Relaxed structures from a DFT study of the reaction B(CH3)3(g) → B(CH3)2* + CH3* (dissociative adsorption; B(CH3)2 goes to the C atom and CH3 to the Si atom) at an atom of a step's edge and the lower terrace's nearest (bare Si and bare C) on otherwise H-covered 4H-SiC(000-1) with bilayer steps

They can include metastable forms and reference structures, such as a clean host or a free molecule. Learned potentials proposed many of the starting structures, and made any amorphous part.

A slab (BC83H79Si80), relaxed in r2SCAN+rVV10 with the first 96 atoms held:
243
Lattice="12.2996 0 0 0 21.3035 0 0 0 22.5" pbc="T T F"
H 0 0 6
H 3.075 0 6
H 6.15 0 6
H 9.225 0 6
H 1.537 2.663 6
H 4.612 2.663 6
H 7.687 2.663 6
H 10.762 2.663 6
H 0 5.326 6
H 3.075 5.326 6
H 6.15 5.326 6
H 9.225 5.326 6
H 1.537 7.989 6
H 4.612 7.989 6
H 7.687 7.989 6
H 10.762 7.989 6
H 0 10.652 6
H 3.075 10.652 6
H 6.15 10.652 6
H 9.225 10.652 6
H 1.537 13.315 6
H 4.612 13.315 6
H 7.687 13.315 6
H 10.762 13.315 6
H 0 15.978 6
H 3.075 15.978 6
H 6.15 15.978 6
H 9.225 15.978 6
H 1.537 18.641 6
H 4.612 18.641 6
H 7.687 18.641 6
H 10.762 18.641 6
Si 0 0 7.49
Si 3.075 0 7.49
Si 6.15 0 7.49
Si 9.225 0 7.49
Si 1.537 2.663 7.49
Si 4.612 2.663 7.49
Si 7.687 2.663 7.49
Si 10.762 2.663 7.49
Si 0 5.326 7.49
Si 3.075 5.326 7.49
Si 6.15 5.326 7.49
Si 9.225 5.326 7.49
Si 1.537 7.989 7.49
Si 4.612 7.989 7.49
Si 7.687 7.989 7.49
Si 10.762 7.989 7.49
Si 0 10.652 7.49
Si 3.075 10.652 7.49
Si 6.15 10.652 7.49
Si 9.225 10.652 7.49
Si 1.537 13.315 7.49
Si 4.612 13.315 7.49
Si 7.687 13.315 7.49
Si 10.762 13.315 7.49
Si 0 15.978 7.49
Si 3.075 15.978 7.49
Si 6.15 15.978 7.49
Si 9.225 15.978 7.49
Si 1.537 18.641 7.49
Si 4.612 18.641 7.49
Si 7.687 18.641 7.49
Si 10.762 18.641 7.49
C 0 1.775 8.117
C 3.075 1.775 8.117
C 6.15 1.775 8.117
C 9.225 1.775 8.117
C 1.537 4.438 8.117
C 4.612 4.438 8.117
C 7.687 4.438 8.117
C 10.762 4.438 8.117
C 0 7.101 8.117
C 3.075 7.101 8.117
C 6.15 7.101 8.117
C 9.225 7.101 8.117
C 1.537 9.764 8.117
C 4.612 9.764 8.117
C 7.687 9.764 8.117
C 10.762 9.764 8.117
C 0 12.427 8.117
C 3.075 12.427 8.117
C 6.15 12.427 8.117
C 9.225 12.427 8.117
C 1.537 15.09 8.117
C 4.612 15.09 8.117
C 7.687 15.09 8.117
C 10.762 15.09 8.117
C 0 17.753 8.117
C 3.075 17.753 8.117
C 6.15 17.753 8.117
C 9.225 17.753 8.117
C 1.537 20.416 8.117
C 4.612 20.416 8.117
C 7.687 20.416 8.117
C 10.762 20.416 8.117
Si 0 1.778 10.003
Si 3.073 1.763 9.99
Si 6.156 1.755 9.973
Si 9.227 1.776 10.002
Si 1.533 4.439 9.994
Si 4.619 4.406 9.998
Si 7.698 4.429 9.983
Si 10.764 4.443 10
Si 3.084 7.081 10.048
Si 9.224 7.108 9.997
Si 12.29 7.114 9.986
Si 1.541 9.766 9.998
Si 4.618 9.76 10.012
Si 7.679 9.755 10.012
Si 10.762 9.77 9.999
Si 0.001 12.431 9.997
Si 3.076 12.432 9.996
Si 6.15 12.435 9.994
Si 9.225 12.43 9.995
Si 1.538 15.098 10.006
Si 4.613 15.099 10.006
Si 7.688 15.099 10.006
Si 10.763 15.097 10.006
Si 0 17.751 10.011
Si 3.075 17.752 10.011
Si 6.151 17.751 10.011
Si 9.226 17.751 10.011
Si 1.536 20.421 9.985
Si 4.613 20.42 9.985
Si 7.69 20.419 9.984
Si 10.763 20.423 9.985
Si 6.129 7.063 10.069
C 6.171 3.514 10.514
C 1.536 0.885 10.589
C 4.615 0.886 10.584
C 7.691 0.883 10.586
C 10.764 0.888 10.591
C 3.069 3.529 10.566
C 0 3.554 10.593
C 9.23 3.55 10.592
C 1.513 6.221 10.556
C 7.699 6.202 10.586
C 10.76 6.221 10.581
C 0.001 8.882 10.63
C 3.079 8.878 10.633
C 9.226 8.88 10.63
C 1.54 11.544 10.627
C 4.616 11.546 10.623
C 7.685 11.544 10.619
C 10.762 11.544 10.628
C 0.001 14.205 10.627
C 3.076 14.207 10.625
C 6.151 14.209 10.625
C 9.225 14.206 10.625
C 0 19.539 10.565
C 3.075 19.539 10.565
C 6.151 19.539 10.565
C 9.227 19.538 10.565
C 6.143 8.848 10.692
C 1.538 16.876 10.661
C 4.613 16.877 10.661
C 7.689 16.877 10.661
C 10.763 16.875 10.66
C 4.591 6.148 10.8
H 6.22 3.431 11.593
H 1.445 6.24 11.645
H 1.542 0.881 11.69
H 4.621 0.885 11.685
H 7.677 0.882 11.687
H 10.764 0.882 11.692
H 3.047 3.494 11.661
H 0.003 3.558 11.694
H 9.224 3.558 11.693
H 7.742 6.193 11.683
H 10.765 6.213 11.681
H 0 19.586 11.658
H 3.075 19.586 11.659
H 6.151 19.586 11.658
H 9.226 19.586 11.658
B 4.505 5.559 12.306
Si 0.009 8.902 12.512
Si 9.229 8.916 12.509
Si 3.081 8.955 12.51
Si 1.535 11.562 12.517
Si 4.612 11.585 12.51
Si 7.7 11.58 12.503
Si 10.766 11.55 12.519
Si 0 14.208 12.515
Si 3.073 14.215 12.513
Si 6.154 14.215 12.513
Si 9.232 14.213 12.513
Si 6.156 8.952 12.605
Si 1.537 16.876 12.561
Si 4.613 16.875 12.561
Si 7.69 16.876 12.561
Si 10.765 16.877 12.561
H 6.699 4.874 12.821
H 2.228 5.621 12.952
H 5.39 3.727 13.119
C 5.66 4.789 13.125
H 0.023 7.505 13.053
H 9.216 7.521 13.055
H 3.075 7.6 13.077
C 1.532 9.794 13.116
C 4.601 9.841 13.122
C 7.722 9.833 13.107
C 10.771 9.77 13.118
C -0.001 12.438 13.114
C 6.158 12.449 13.108
C 9.236 12.447 13.109
C 3.071 12.451 13.11
C 1.536 15.088 13.112
C 4.614 15.087 13.111
C 7.693 15.088 13.111
C 10.766 15.09 13.112
C 3.226 5.335 13.257
C 0.001 17.639 13.308
C 3.076 17.635 13.309
C 6.152 17.634 13.308
C 9.227 17.637 13.308
H 0.002 18.73 13.303
H 3.075 18.725 13.303
H 6.153 18.725 13.303
H 9.227 18.727 13.303
H 3.195 4.273 13.532
H 6.971 6.807 13.736
C 6.188 7.55 13.842
H 5.227 7.07 13.988
H 5.593 5.064 14.178
H 3.418 5.846 14.206
H 1.538 9.785 14.215
H 4.567 9.849 14.221
H 10.768 9.767 14.217
H 7.75 9.851 14.205
H 0.001 12.438 14.215
H 3.077 12.448 14.211
H 6.159 12.446 14.208
H 9.223 12.443 14.21
H 1.537 15.071 14.213
H 4.613 15.07 14.212
H 7.692 15.07 14.212
H 10.765 15.071 14.213
H 0.001 17.333 14.363
H 3.075 17.329 14.364
H 6.151 17.329 14.363
H 9.228 17.331 14.363
H 6.396 8.103 14.765
